Relaxed surfaces of ZnGa11Al6Ni18 (Pm)

Miller indices refer to the conventional cell with roughly a = 8.1 Å, b = 8.7 Å, c = 6.4 Å, beta = 108.4°. A slab's termination, or an adsorbate's site, needn't be the most stable one. Unless it was free, the lattice is the bulk crystal's, which may come from another functional.

A (40-1) slab with H added as an adsorbate (24 Al, 44 Ga, 1 H, 72 Ni and 4 Zn atoms), relaxed in r2SCAN with the first 72 atoms held:
145
Lattice="8.6126 0 0 0 24.3651 0 0 0 20.1517" pbc="T T F"
Ga 0 2.047 5.642
Ga 2.834 6.114 5.588
Ga 5.779 6.114 5.588
Ga 0 10.151 5.598
Ga 2.88 10.185 5.644
Ga 5.732 10.185 5.644
Ga 0 14.2 5.596
Ga 0 18.261 5.582
Ga 0 22.345 5.638
Al 2.884 2.037 5.69
Al 5.729 2.037 5.69
Zn 0 6.123 5.657
Ga 2.856 14.213 5.68
Ga 5.757 14.213 5.68
Al 2.875 18.264 5.72
Al 5.738 18.264 5.72
Al 2.867 22.319 5.701
Al 5.745 22.319 5.701
Ni 1.421 0.008 5.863
Ni 4.306 -0.001 5.902
Ni 7.191 0.008 5.863
Ni 1.47 4.061 5.9
Ni 4.306 4.101 5.881
Ni 7.143 4.061 5.9
Ni 4.306 8.132 5.906
Ni 1.485 8.174 5.908
Ni 7.128 8.174 5.908
Ni 1.432 12.183 5.88
Ni 4.306 12.201 5.877
Ni 7.181 12.183 5.88
Ni 1.411 16.223 5.898
Ni 4.306 16.215 5.891
Ni 7.201 16.223 5.898
Ni 1.407 20.297 5.909
Ni 4.306 20.298 5.89
Ni 7.206 20.297 5.909
Zn 0 0.011 7.804
Ga 2.835 0.007 7.777
Ga 5.778 0.007 7.777
Ni 4.306 2.019 7.828
Ni 1.46 2.074 7.831
Ni 7.153 2.074 7.831
Ga 0 4.094 7.79
Ga 2.881 4.066 7.816
Ga 5.732 4.066 7.816
Ni 1.464 6.094 7.82
Ni 4.306 6.09 7.787
Ni 7.149 6.094 7.82
Ga 0 8.095 7.798
Ga 2.87 8.118 7.85
Ga 5.743 8.118 7.85
Ni 1.426 10.142 7.815
Ni 4.306 10.145 7.821
Ni 7.187 10.142 7.815
Ga 0 12.174 7.799
Al 2.883 12.175 7.817
Al 5.73 12.175 7.817
Ni 1.421 14.212 7.829
Ni 4.306 14.211 7.833
Ni 7.192 14.212 7.829
Al 2.874 16.24 7.813
Al 5.738 16.24 7.813
Ga 0 16.258 7.841
Ni 1.449 18.268 7.77
Ni 4.306 18.276 7.802
Ni 7.164 18.268 7.77
Al 2.881 20.306 7.807
Al 5.732 20.306 7.807
Ni 1.454 22.307 7.817
Ni 4.306 22.348 7.805
Ni 7.159 22.307 7.817
Ga 0 20.282 7.851
Ga 0 1.981 9.812
Ni 1.418 4.049 9.806
Ni 7.195 4.049 9.806
Ga 0 6.078 9.805
Ni 1.419 8.109 9.821
Ni 4.306 8.124 9.821
Ni 7.194 8.109 9.821
Al 2.87 10.161 9.831
Al 5.742 10.161 9.831
Ni 1.435 12.19 9.785
Ni 4.306 12.188 9.807
Ni 7.177 12.19 9.785
Al 2.887 14.22 9.828
Al 5.725 14.22 9.828
Ni 1.458 16.234 9.805
Ni 7.155 16.234 9.805
Ni 4.306 16.265 9.799
Zn 0 18.276 9.83
Ga 2.837 18.282 9.812
Ga 5.775 18.282 9.812
Ni 1.447 20.324 9.813
Ni 4.306 20.287 9.806
Ni 7.166 20.324 9.813
Ga 2.878 22.316 9.846
Ga 5.734 22.316 9.846
Ga 0 22.362 9.826
Ni 1.469 24.349 9.819
Ni 7.143 24.349 9.819
Ni 4.306 24.353 9.771
Ga 2.87 2.029 9.87
Ga 5.743 2.029 9.87
Ni 4.306 4.091 9.857
Al 2.877 6.088 9.862
Al 5.736 6.088 9.862
Ga 0 10.157 9.865
Ga 0 14.219 9.89
Ni 1.375 6.079 11.737
Ni 7.238 6.079 11.737
Ni 4.306 10.192 11.731
Ni 4.306 18.271 11.728
Ni 1.393 1.998 11.753
Ni 4.306 2.017 11.762
Ni 7.22 1.998 11.753
Ni 4.306 6.088 11.823
Ni 1.461 10.132 11.754
Ni 7.151 10.132 11.754
Ni 4.306 14.2 11.773
Ni 1.493 14.255 11.757
Ni 7.12 14.255 11.757
Ni 1.459 18.258 11.772
Ni 7.154 18.258 11.772
Ni 1.425 22.295 11.755
Ni 4.306 22.291 11.768
Ni 7.188 22.295 11.755
Al 2.848 4.048 11.927
Al 5.764 4.048 11.927
Al 2.877 8.122 11.896
Al 5.736 8.122 11.896
Al 2.881 24.341 11.94
Al 5.731 24.341 11.94
Zn 0 12.203 11.974
Ga 2.827 12.187 11.976
Ga 5.785 12.187 11.976
Ga 2.889 16.24 12.009
Ga 5.724 16.24 12.009
Ga 0 16.255 11.991
Ga 0 20.255 11.983
Ga 2.866 20.283 12.048
Ga 5.747 20.283 12.048
Ga 0 4.034 12.062
Ga 0 8.135 12.088
Ga 0 24.318 12.051
H 4.306 7.108 12.992

A (40-1) slab with Cl added as an adsorbate (24 Al, 1 Cl, 44 Ga, 72 Ni and 4 Zn atoms), relaxed in r2SCAN with the first 72 atoms held:
145
Lattice="8.6126 0 0 0 24.3651 0 0 0 20.1517" pbc="T T F"
Ga 0 2.047 5.642
Ga 2.834 6.114 5.588
Ga 5.779 6.114 5.588
Ga 0 10.151 5.598
Ga 2.88 10.185 5.644
Ga 5.732 10.185 5.644
Ga 0 14.2 5.596
Ga 0 18.261 5.582
Ga 0 22.345 5.638
Al 2.884 2.037 5.69
Al 5.729 2.037 5.69
Zn 0 6.123 5.657
Ga 2.856 14.213 5.68
Ga 5.757 14.213 5.68
Al 2.875 18.264 5.72
Al 5.738 18.264 5.72
Al 2.867 22.319 5.701
Al 5.745 22.319 5.701
Ni 1.421 0.008 5.863
Ni 4.306 -0.001 5.902
Ni 7.191 0.008 5.863
Ni 1.47 4.061 5.9
Ni 4.306 4.101 5.881
Ni 7.143 4.061 5.9
Ni 4.306 8.132 5.906
Ni 1.485 8.174 5.908
Ni 7.128 8.174 5.908
Ni 1.432 12.183 5.88
Ni 4.306 12.201 5.877
Ni 7.181 12.183 5.88
Ni 1.411 16.223 5.898
Ni 4.306 16.215 5.891
Ni 7.201 16.223 5.898
Ni 1.407 20.297 5.909
Ni 4.306 20.298 5.89
Ni 7.206 20.297 5.909
Zn 0 0.011 7.804
Ga 2.835 0.007 7.777
Ga 5.778 0.007 7.777
Ni 4.306 2.019 7.828
Ni 1.46 2.074 7.831
Ni 7.153 2.074 7.831
Ga 0 4.094 7.79
Ga 2.881 4.066 7.816
Ga 5.732 4.066 7.816
Ni 1.464 6.094 7.82
Ni 4.306 6.09 7.787
Ni 7.149 6.094 7.82
Ga 0 8.095 7.798
Ga 2.87 8.118 7.85
Ga 5.743 8.118 7.85
Ni 1.426 10.142 7.815
Ni 4.306 10.145 7.821
Ni 7.187 10.142 7.815
Ga 0 12.174 7.799
Al 2.883 12.175 7.817
Al 5.73 12.175 7.817
Ni 1.421 14.212 7.829
Ni 4.306 14.211 7.833
Ni 7.192 14.212 7.829
Al 2.874 16.24 7.813
Al 5.738 16.24 7.813
Ga 0 16.258 7.841
Ni 1.449 18.268 7.77
Ni 4.306 18.276 7.802
Ni 7.164 18.268 7.77
Al 2.881 20.306 7.807
Al 5.732 20.306 7.807
Ni 1.454 22.307 7.817
Ni 4.306 22.348 7.805
Ni 7.159 22.307 7.817
Ga 0 20.282 7.851
Ga 0.001 1.964 9.814
Ni 1.407 4.036 9.807
Ni 4.315 4.036 9.813
Ni 7.198 4.024 9.81
Al 2.876 6.045 9.845
Al 5.744 6.064 9.835
Ga 8.605 6.073 9.806
Ni 7.191 8.104 9.781
Al 2.879 10.146 9.836
Al 5.733 10.15 9.849
Ni 1.436 12.172 9.8
Ni 4.308 12.175 9.828
Ni 7.177 12.182 9.779
Al 2.886 14.23 9.819
Al 5.731 14.215 9.821
Ni 1.452 16.236 9.804
Ni 7.155 16.236 9.806
Ni 4.312 16.263 9.797
Zn 0 18.277 9.83
Ga 2.838 18.279 9.81
Ga 5.775 18.282 9.81
Ni 1.449 20.32 9.815
Ni 4.305 20.285 9.805
Ni 7.164 20.321 9.811
Ga 2.878 22.308 9.846
Ga 5.734 22.309 9.847
Ga 0.001 22.351 9.827
Ni 1.469 24.333 9.817
Ni 4.304 24.338 9.777
Ni 7.146 24.334 9.814
Ga 2.863 2.009 9.87
Ga 5.749 2.002 9.872
Ni 1.447 8.105 9.872
Ni 4.282 8.107 9.882
Ga 0.011 10.148 9.877
Ga 8.608 14.214 9.878
Ni 1.376 6.035 11.732
Ni 4.34 6.038 11.736
Ni 7.202 6.028 11.738
Ni 7.162 10.128 11.75
Ni 4.306 18.283 11.728
Ni 1.398 1.984 11.757
Ni 4.3 1.995 11.757
Ni 7.221 1.98 11.756
Ni 1.459 10.187 11.783
Ni 4.321 10.226 11.785
Ni 4.332 14.238 11.767
Ni 1.462 14.309 11.752
Ni 7.126 14.277 11.756
Ni 1.462 18.27 11.771
Ni 7.151 18.278 11.769
Ni 1.425 22.292 11.758
Ni 4.306 22.288 11.771
Ni 7.187 22.291 11.756
Al 2.865 4.039 11.928
Al 5.752 4.019 11.933
Al 2.864 7.961 11.928
Al 5.787 8.078 11.868
Ga 2.827 12.308 11.885
Al 2.878 24.33 11.945
Al 5.733 24.331 11.942
Ga 8.569 8.092 12.011
Ga 5.812 12.204 11.984
Zn 8.6 12.231 11.977
Ga 2.893 16.26 12.005
Ga 5.733 16.265 12.014
Ga 8.601 16.287 11.997
Ga 0.001 20.259 11.985
Ga 8.611 4.006 12.069
Ga 2.866 20.287 12.055
Ga 5.744 20.288 12.053
Ga 0 24.311 12.053
Cl 2.888 9.465 13.657

A (40-1) slab with Cl added as an adsorbate (24 Al, 1 Cl, 44 Ga, 72 Ni and 4 Zn atoms), relaxed in r2SCAN with the first 72 atoms held:
145
Lattice="8.6126 0 0 0 24.3651 0 0 0 20.1517" pbc="T T F"
Ga 0 4.056 5.578
Ga 0 8.136 5.57
Ga 2.887 16.234 5.633
Ga 5.726 16.234 5.633
Ga 2.867 20.289 5.592
Ga 5.746 20.289 5.592
Ga 0 24.334 5.591
Al 2.864 4.067 5.7
Al 5.749 4.067 5.7
Al 2.875 8.113 5.716
Al 5.738 8.113 5.716
Zn 0 12.197 5.663
Ga 2.831 12.182 5.657
Ga 5.782 12.182 5.657
Ga 0 16.254 5.65
Ga 0 20.259 5.655
Al 2.879 24.35 5.689
Al 5.734 24.35 5.689
Ni 1.399 2.016 5.883
Ni 4.306 2.023 5.876
Ni 7.214 2.016 5.883
Ni 1.41 6.089 5.897
Ni 4.306 6.085 5.89
Ni 7.203 6.089 5.897
Ni 1.463 10.137 5.89
Ni 7.149 10.137 5.89
Ni 4.306 10.175 5.885
Ni 1.483 14.244 5.886
Ni 4.306 14.194 5.87
Ni 7.13 14.244 5.886
Ni 1.462 18.259 5.877
Ni 4.306 18.268 5.921
Ni 7.151 18.259 5.877
Ni 1.422 22.307 5.892
Ni 4.306 22.298 5.876
Ni 7.191 22.307 5.892
Ni 1.464 -0.001 7.802
Ni 7.149 -0.001 7.802
Ga 0 1.999 7.824
Ga 2.87 2.023 7.772
Ga 5.743 2.023 7.772
Ni 1.426 4.046 7.806
Ni 4.306 4.05 7.8
Ni 7.187 4.046 7.806
Ga 0 6.078 7.822
Al 2.883 6.08 7.804
Al 5.73 6.08 7.804
Ni 1.421 8.117 7.792
Ni 4.306 8.115 7.788
Ni 7.192 8.117 7.792
Al 2.874 10.145 7.809
Al 5.738 10.145 7.809
Ga 0 10.163 7.781
Ni 4.306 12.181 7.819
Ga 0 14.186 7.77
Al 2.881 14.211 7.814
Al 5.732 14.211 7.814
Ni 1.454 16.211 7.805
Ni 7.159 16.211 7.805
Ni 4.306 16.253 7.816
Zn 0 18.28 7.818
Ga 2.835 18.277 7.844
Ga 5.778 18.277 7.844
Ni 1.46 20.343 7.791
Ni 4.306 20.288 7.793
Ni 7.153 20.343 7.791
Ga 2.881 22.336 7.806
Ga 5.732 22.336 7.806
Ga 0 22.363 7.832
Ni 4.306 24.36 7.835
Ni 1.449 12.172 7.851
Ni 7.164 12.172 7.851
Ga 5.796 0.019 9.842
Zn 8.603 0.026 9.798
Ni 4.317 2.043 9.784
Ni 1.445 2.08 9.803
Ni 7.158 2.088 9.803
Ga 2.881 4.088 9.825
Ga 5.731 4.096 9.827
Ni 1.451 6.114 9.799
Ni 4.304 6.114 9.812
Ni 7.164 6.114 9.796
Ga 2.873 8.131 9.798
Ga 5.739 8.131 9.799
Ni 1.435 10.157 9.783
Ni 4.304 10.154 9.793
Ni 7.18 10.157 9.781
Al 2.88 12.182 9.842
Al 5.732 12.179 9.843
Ni 1.41 14.206 9.777
Ni 4.312 14.204 9.791
Ni 7.197 14.205 9.778
Al 2.875 16.217 9.83
Al 5.743 16.231 9.834
Ga 8.609 16.265 9.794
Ni 4.306 18.282 9.817
Ni 7.168 18.275 9.832
Ga 0.008 20.288 9.8
Al 2.88 20.314 9.848
Ni 7.169 22.317 9.773
Ga 2.828 0.044 9.852
Ga 0.001 4.099 9.874
Ga 0.001 8.124 9.874
Ga 0.001 12.168 9.86
Ni 1.444 18.28 9.856
Al 5.723 20.312 9.862
Ni 1.46 22.319 9.877
Ni 4.28 22.353 9.869
Ni 4.342 0.056 11.704
Ni 1.487 4.094 11.745
Ni 7.131 4.103 11.745
Ni 4.305 8.147 11.74
Ni 1.498 8.191 11.742
Ni 7.116 8.192 11.74
Ni 1.386 16.194 11.737
Ni 4.327 16.182 11.748
Ni 7.209 16.207 11.742
Ni 7.216 20.314 11.732
Ni 1.376 0.074 11.751
Ni 7.199 0.082 11.763
Ni 4.301 4.137 11.758
Ni 1.43 12.177 11.775
Ni 4.304 12.203 11.774
Ni 7.186 12.169 11.773
Al 2.879 18.16 11.844
Ni 1.385 20.261 11.763
Ni 4.314 20.263 11.794
Al 2.887 2.066 11.941
Al 5.728 2.088 11.948
Al 5.758 18.25 11.902
Al 5.794 22.369 11.88
Al 2.863 22.499 11.944
Ga 8.608 2.109 12.011
Zn 0.002 6.147 11.97
Ga 0.003 10.15 12.049
Ga 2.883 10.192 12.002
Ga 5.728 10.191 11.999
Ga 2.85 14.204 11.956
Ga 5.772 14.195 11.962
Ga 8.567 22.397 11.959
Ga 2.837 6.138 12.054
Ga 5.774 6.139 12.053
Ga 8.605 14.181 12.061
Ga 8.591 18.244 12.065
Cl 2.884 20.988 13.656

A (231) slab (24 Al, 44 Ga, 72 Ni and 4 Zn atoms), relaxed in r2SCAN with the first 72 atoms held:
144
Lattice="12.1748 0 0 -0.0001 17.247 0 0 0 20.155" pbc="T T F"
Ga 2.039 2.88 5.646
Ga 10.143 2.882 5.639
Ga 6.074 5.709 5.629
Ga 10.167 5.783 5.604
Ga 6.1 8.608 5.649
Ga 2.061 8.657 5.627
Ga 6.08 11.534 5.59
Ga 2.05 14.331 5.584
Ga 2.019 0.008 5.658
Al 6.097 0.008 5.7
Al 6.103 2.864 5.727
Ga 2.048 5.754 5.654
Al 10.133 8.634 5.711
Zn 2.042 11.488 5.673
Al 10.171 11.494 5.699
Al 6.107 14.395 5.724
Al 10.137 14.362 5.712
Ga 10.175 17.217 5.684
Ni 0.002 1.448 5.869
Ni 8.15 1.432 5.889
Ni 4.047 1.461 5.892
Ni 0.01 4.319 5.905
Ni 4.05 4.314 5.894
Ni 8.138 4.332 5.894
Ni 8.103 7.14 5.914
Ni 0.028 7.186 5.902
Ni 4.07 7.184 5.884
Ni -0.001 10.014 5.92
Ni 4.11 10.015 5.894
Ni 8.096 10.078 5.902
Ni 8.116 12.933 5.894
Ni 0.004 12.984 5.916
Ni 4.085 12.954 5.918
Ni 0.034 15.79 5.863
Ni 4.043 15.81 5.901
Ni 8.131 15.826 5.903
Ga 4.085 0.028 7.799
Al 8.123 0.002 7.816
Ni 2.064 1.44 7.832
Ni 6.107 1.453 7.808
Ni 10.131 1.459 7.816
Ga 0.015 2.835 7.812
Al 4.075 2.883 7.827
Al 8.118 2.869 7.812
Ni 2.029 4.32 7.814
Ni 6.094 4.302 7.821
Ni 10.169 4.294 7.769
Al 4.069 5.751 7.821
Ga 12.164 5.757 7.838
Ni 2.037 7.198 7.799
Ni 6.1 7.171 7.814
Ni 10.141 7.189 7.792
Ga -0.001 8.619 7.828
Al 4.074 8.618 7.826
Ga 8.124 8.622 7.806
Ni 6.099 10.079 7.815
Ni 10.159 10.069 7.827
Ga 0.031 11.507 7.795
Ga 4.028 11.467 7.805
Ga 8.144 11.526 7.801
Ni 6.084 12.917 7.83
Ni 10.174 12.947 7.819
Ni 2.041 12.957 7.842
Ga 0.018 14.415 7.809
Ga 4.079 14.371 7.82
Al 8.117 14.381 7.81
Ni 2.087 15.792 7.804
Ni 6.098 15.82 7.816
Ni 10.122 15.784 7.832
Zn 0.011 17.233 7.816
Ga 8.138 5.718 7.857
Ni 2.024 10.035 7.85
Ga 6.121 0.037 9.844
Ga 10.165 0.016 9.814
Ni 4.072 1.421 9.815
Ni 0.014 1.454 9.83
Ni 8.133 1.458 9.802
Ga 2.065 2.874 9.842
Al 6.088 2.887 9.85
Ga 10.154 2.916 9.823
Ni 0.047 4.286 9.794
Ni 4.076 4.328 9.812
Ni 8.098 4.289 9.822
Al 6.091 5.749 9.85
Zn 10.16 5.731 9.827
Ga 2.057 5.77 9.815
Ni 0.031 7.175 9.821
Ni 4.072 7.195 9.802
Ni 8.112 7.197 9.804
Al 6.093 8.602 9.821
Ga 10.166 8.572 9.836
Ni 8.144 10.042 9.776
Ni 0.009 10.07 9.795
Ni 4.057 10.05 9.808
Al 2.031 11.5 9.85
Ni 4.071 12.915 9.797
Ni 8.122 12.931 9.795
Ni 0.015 12.958 9.779
Ga 6.11 14.386 9.827
Ga 10.134 14.38 9.84
Ni 0.002 15.798 9.832
Ni 4.079 15.826 9.794
Ni 8.124 15.823 9.811
Ga 2.013 17.224 9.814
Al 2.038 8.627 9.859
Ga 6.11 11.461 9.879
Ga 10.154 11.499 9.88
Al 2.05 14.368 9.858
Ni 2.074 1.414 11.741
Ni 10.135 1.459 11.733
Ni 2.069 4.336 11.743
Ni 6.09 9.988 11.748
Ni 10.208 9.993 11.738
Ni 6.096 12.974 11.724
Ni 10.172 12.984 11.749
Ni 2.052 15.837 11.748
Ni 6.125 15.821 11.748
Ni 10.128 15.832 11.746
Ni 6.09 1.442 11.784
Ni 6.096 4.32 11.785
Ni 10.133 4.286 11.776
Ni 2.026 7.152 11.762
Ni 6.12 7.196 11.767
Ni 10.165 7.181 11.781
Ni 2.014 10.076 11.766
Ni 2.037 12.924 11.756
Al 0 0.014 11.941
Al 0.028 2.863 11.931
Al 4.051 8.628 11.912
Al 4.078 11.493 11.932
Al 0.026 14.399 11.918
Al 4.064 14.363 11.907
Ga 8.128 0.012 12.036
Ga 4.081 2.878 11.999
Ga 8.102 2.875 12.022
Ga 12.162 5.695 11.992
Ga 4.095 5.786 12.029
Ga 8.135 5.76 11.953
Ga 0.039 8.602 11.998
Ga 8.136 8.651 12.01
Ga 0.002 11.534 12.006
Zn 8.14 11.478 11.96
Ga 8.128 14.337 12.049
Ga 4.087 17.211 12.05

A (231) slab with H added as an adsorbate (24 Al, 44 Ga, 1 H, 72 Ni and 4 Zn atoms), relaxed in r2SCAN with the first 72 atoms held:
145
Lattice="12.1748 0 0 -0.0001 17.247 0 0 0 20.155" pbc="T T F"
Ga 2.039 2.88 5.646
Ga 10.143 2.882 5.639
Ga 6.074 5.709 5.629
Ga 10.167 5.783 5.604
Ga 6.1 8.608 5.649
Ga 2.061 8.657 5.627
Ga 6.08 11.534 5.59
Ga 2.05 14.331 5.584
Ga 2.019 0.008 5.658
Al 6.097 0.008 5.7
Al 6.103 2.864 5.727
Ga 2.048 5.754 5.654
Al 10.133 8.634 5.711
Zn 2.042 11.488 5.673
Al 10.171 11.494 5.699
Al 6.107 14.395 5.724
Al 10.137 14.362 5.712
Ga 10.175 17.217 5.684
Ni 0.002 1.448 5.869
Ni 8.15 1.432 5.889
Ni 4.047 1.461 5.892
Ni 0.01 4.319 5.905
Ni 4.05 4.314 5.894
Ni 8.138 4.332 5.894
Ni 8.103 7.14 5.914
Ni 0.028 7.186 5.902
Ni 4.07 7.184 5.884
Ni -0.001 10.014 5.92
Ni 4.11 10.015 5.894
Ni 8.096 10.078 5.902
Ni 8.116 12.933 5.894
Ni 0.004 12.984 5.916
Ni 4.085 12.954 5.918
Ni 0.034 15.79 5.863
Ni 4.043 15.81 5.901
Ni 8.131 15.826 5.903
Ga 4.085 0.028 7.799
Al 8.123 0.002 7.816
Ni 2.064 1.44 7.832
Ni 6.107 1.453 7.808
Ni 10.131 1.459 7.816
Ga 0.015 2.835 7.812
Al 4.075 2.883 7.827
Al 8.118 2.869 7.812
Ni 2.029 4.32 7.814
Ni 6.094 4.302 7.821
Ni 10.169 4.294 7.769
Al 4.069 5.751 7.821
Ga 12.164 5.757 7.838
Ni 2.037 7.198 7.799
Ni 6.1 7.171 7.814
Ni 10.141 7.189 7.792
Ga -0.001 8.619 7.828
Al 4.074 8.618 7.826
Ga 8.124 8.622 7.806
Ni 6.099 10.079 7.815
Ni 10.159 10.069 7.827
Ga 0.031 11.507 7.795
Ga 4.028 11.467 7.805
Ga 8.144 11.526 7.801
Ni 6.084 12.917 7.83
Ni 10.174 12.947 7.819
Ni 2.041 12.957 7.842
Ga 0.018 14.415 7.809
Ga 4.079 14.371 7.82
Al 8.117 14.381 7.81
Ni 2.087 15.792 7.804
Ni 6.098 15.82 7.816
Ni 10.122 15.784 7.832
Zn 0.011 17.233 7.816
Ga 8.138 5.718 7.857
Ni 2.024 10.035 7.85
Ga 6.121 0.034 9.849
Ga 10.16 0.018 9.813
Ni 4.073 1.424 9.815
Ni 0.012 1.455 9.831
Ni 8.13 1.461 9.802
Ga 2.064 2.874 9.84
Al 6.088 2.888 9.85
Ga 10.152 2.917 9.821
Ni 0.045 4.285 9.795
Ni 4.077 4.327 9.813
Ni 8.095 4.289 9.823
Zn 10.156 5.731 9.825
Ga 2.059 5.768 9.813
Ni 0.03 7.17 9.818
Ni 4.075 7.197 9.801
Ni 8.106 7.2 9.802
Al 6.091 8.613 9.84
Ga 10.163 8.568 9.834
Ni 8.137 10.047 9.787
Ni 0.011 10.062 9.798
Ni 4.059 10.061 9.819
Al 2.016 11.5 9.848
Ga 6.111 11.461 9.826
Ni 4.074 12.904 9.809
Ni 8.116 12.921 9.809
Ni 0.016 12.967 9.784
Ga 10.13 14.385 9.838
Ni 0.001 15.806 9.83
Ni 4.084 15.823 9.79
Ni 8.119 15.822 9.809
Ga 2.016 17.226 9.812
Al 6.09 5.753 9.856
Al 2.039 8.622 9.856
Ga 10.165 11.499 9.879
Al 2.051 14.375 9.854
Ga 6.111 14.367 9.856
Ni 2.074 1.418 11.738
Ni 10.133 1.462 11.73
Ni 2.068 4.333 11.739
Ni 10.221 9.98 11.737
Ni 10.183 12.997 11.745
Ni 2.051 15.843 11.743
Ni 10.124 15.839 11.741
Ni 6.088 1.449 11.784
Ni 6.094 4.315 11.784
Ni 10.13 4.286 11.774
Ni 2.027 7.145 11.758
Ni 6.119 7.206 11.771
Ni 10.159 7.174 11.777
Ni 1.999 10.064 11.764
Ni 6.083 10.079 11.783
Ni 2.025 12.94 11.752
Ni 6.088 12.876 11.766
Ni 6.124 15.818 11.751
Al 12.173 0.018 11.942
Al 0.026 2.864 11.934
Al 4.048 8.625 11.905
Al 4 11.492 11.914
Al 0.023 14.413 11.92
Al 4.061 14.369 11.897
Ga 8.124 0.013 12.032
Ga 4.08 2.879 12.006
Ga 8.1 2.876 12.026
Ga 12.16 5.692 11.992
Ga 4.096 5.787 12.028
Ga 8.13 5.762 11.953
Ga 0.039 8.585 12
Ga 8.129 8.656 12.002
Ga 0 11.536 12.002
Zn 8.212 11.473 11.952
Ga 8.123 14.334 12.037
Ga 4.087 17.212 12.048
H 5.848 11.495 12.688

A (231) slab with H added as an adsorbate (24 Al, 44 Ga, 1 H, 72 Ni and 4 Zn atoms), relaxed in r2SCAN with the first 72 atoms held:
145
Lattice="12.1748 0 0 -0.0001 17.247 0 0 0 20.155" pbc="T T F"
Ga 2.039 2.88 5.646
Ga 10.143 2.882 5.639
Ga 6.074 5.709 5.629
Ga 10.167 5.783 5.604
Ga 6.1 8.608 5.649
Ga 2.061 8.657 5.627
Ga 6.08 11.534 5.59
Ga 2.05 14.331 5.584
Ga 2.019 0.008 5.658
Al 6.097 0.008 5.7
Al 6.103 2.864 5.727
Ga 2.048 5.754 5.654
Al 10.133 8.634 5.711
Zn 2.042 11.488 5.673
Al 10.171 11.494 5.699
Al 6.107 14.395 5.724
Al 10.137 14.362 5.712
Ga 10.175 17.217 5.684
Ni 0.002 1.448 5.869
Ni 8.15 1.432 5.889
Ni 4.047 1.461 5.892
Ni 0.01 4.319 5.905
Ni 4.05 4.314 5.894
Ni 8.138 4.332 5.894
Ni 8.103 7.14 5.914
Ni 0.028 7.186 5.902
Ni 4.07 7.184 5.884
Ni -0.001 10.014 5.92
Ni 4.11 10.015 5.894
Ni 8.096 10.078 5.902
Ni 8.116 12.933 5.894
Ni 0.004 12.984 5.916
Ni 4.085 12.954 5.918
Ni 0.034 15.79 5.863
Ni 4.043 15.81 5.901
Ni 8.131 15.826 5.903
Ga 4.085 0.028 7.799
Al 8.123 0.002 7.816
Ni 2.064 1.44 7.832
Ni 6.107 1.453 7.808
Ni 10.131 1.459 7.816
Ga 0.015 2.835 7.812
Al 4.075 2.883 7.827
Al 8.118 2.869 7.812
Ni 2.029 4.32 7.814
Ni 6.094 4.302 7.821
Ni 10.169 4.294 7.769
Al 4.069 5.751 7.821
Ga 12.164 5.757 7.838
Ni 2.037 7.198 7.799
Ni 6.1 7.171 7.814
Ni 10.141 7.189 7.792
Ga -0.001 8.619 7.828
Al 4.074 8.618 7.826
Ga 8.124 8.622 7.806
Ni 6.099 10.079 7.815
Ni 10.159 10.069 7.827
Ga 0.031 11.507 7.795
Ga 4.028 11.467 7.805
Ga 8.144 11.526 7.801
Ni 6.084 12.917 7.83
Ni 10.174 12.947 7.819
Ni 2.041 12.957 7.842
Ga 0.018 14.415 7.809
Ga 4.079 14.371 7.82
Al 8.117 14.381 7.81
Ni 2.087 15.792 7.804
Ni 6.098 15.82 7.816
Ni 10.122 15.784 7.832
Zn 0.011 17.233 7.816
Ga 8.138 5.718 7.857
Ni 2.024 10.035 7.85
Ga 6.121 0.036 9.843
Ga 10.163 0.017 9.813
Ni 4.074 1.42 9.815
Ni 0.012 1.455 9.83
Ni 8.131 1.458 9.802
Ga 2.066 2.871 9.838
Ga 10.149 2.917 9.822
Ni 0.043 4.28 9.793
Ni 4.079 4.328 9.811
Ni 8.093 4.293 9.824
Zn 10.154 5.729 9.824
Ga 2.059 5.762 9.811
Ni 0.033 7.164 9.826
Ni 4.072 7.204 9.81
Ni 8.097 7.203 9.817
Al 6.087 8.603 9.791
Ga 10.177 8.571 9.835
Ni 4.059 10.043 9.816
Ni 8.129 10.035 9.793
Ni 0.01 10.079 9.797
Al 2.033 11.507 9.847
Ni 4.076 12.914 9.794
Ni 8.116 12.928 9.794
Ni 0.014 12.964 9.777
Ga 6.111 14.384 9.83
Ga 10.131 14.381 9.84
Ni 0.002 15.8 9.832
Ni 4.08 15.827 9.794
Ni 8.123 15.825 9.811
Ga 2.014 17.225 9.812
Al 6.088 2.889 9.855
Al 6.087 5.755 9.868
Al 2.023 8.627 9.852
Ga 6.108 11.449 9.908
Ga 10.149 11.503 9.875
Al 2.051 14.371 9.856
Ni 2.073 1.414 11.738
Ni 10.133 1.459 11.73
Ni 2.068 4.32 11.738
Ni 10.24 10.017 11.737
Ni 6.094 12.981 11.73
Ni 10.169 12.984 11.747
Ni 2.052 15.838 11.744
Ni 6.124 15.825 11.747
Ni 10.126 15.835 11.742
Ni 6.089 1.432 11.784
Ni 6.093 4.319 11.791
Ni 10.13 4.284 11.774
Ni 2.019 7.137 11.755
Ni 10.191 7.159 11.779
Ni 6.136 7.265 11.802
Ni 6.096 9.914 11.792
Ni 2.004 10.092 11.76
Ni 2.039 12.937 11.752
Al -0.001 0.015 11.942
Al 0.025 2.859 11.935
Al 3.975 8.627 11.881
Al 4.075 11.503 11.923
Al 0.023 14.403 11.918
Al 4.064 14.366 11.909
Ga 8.128 0.012 12.038
Ga 4.083 2.874 12.002
Ga 8.098 2.875 12.021
Ga 12.169 5.676 11.997
Ga 4.091 5.778 12.012
Ga 8.135 5.76 11.955
Ga 0.046 8.6 11.993
Ga 8.23 8.65 11.96
Zn 8.139 11.476 11.959
Ga 0.009 11.554 12.008
Ga 8.128 14.338 12.049
Ga 4.085 17.211 12.052
H 5.692 8.609 12.744
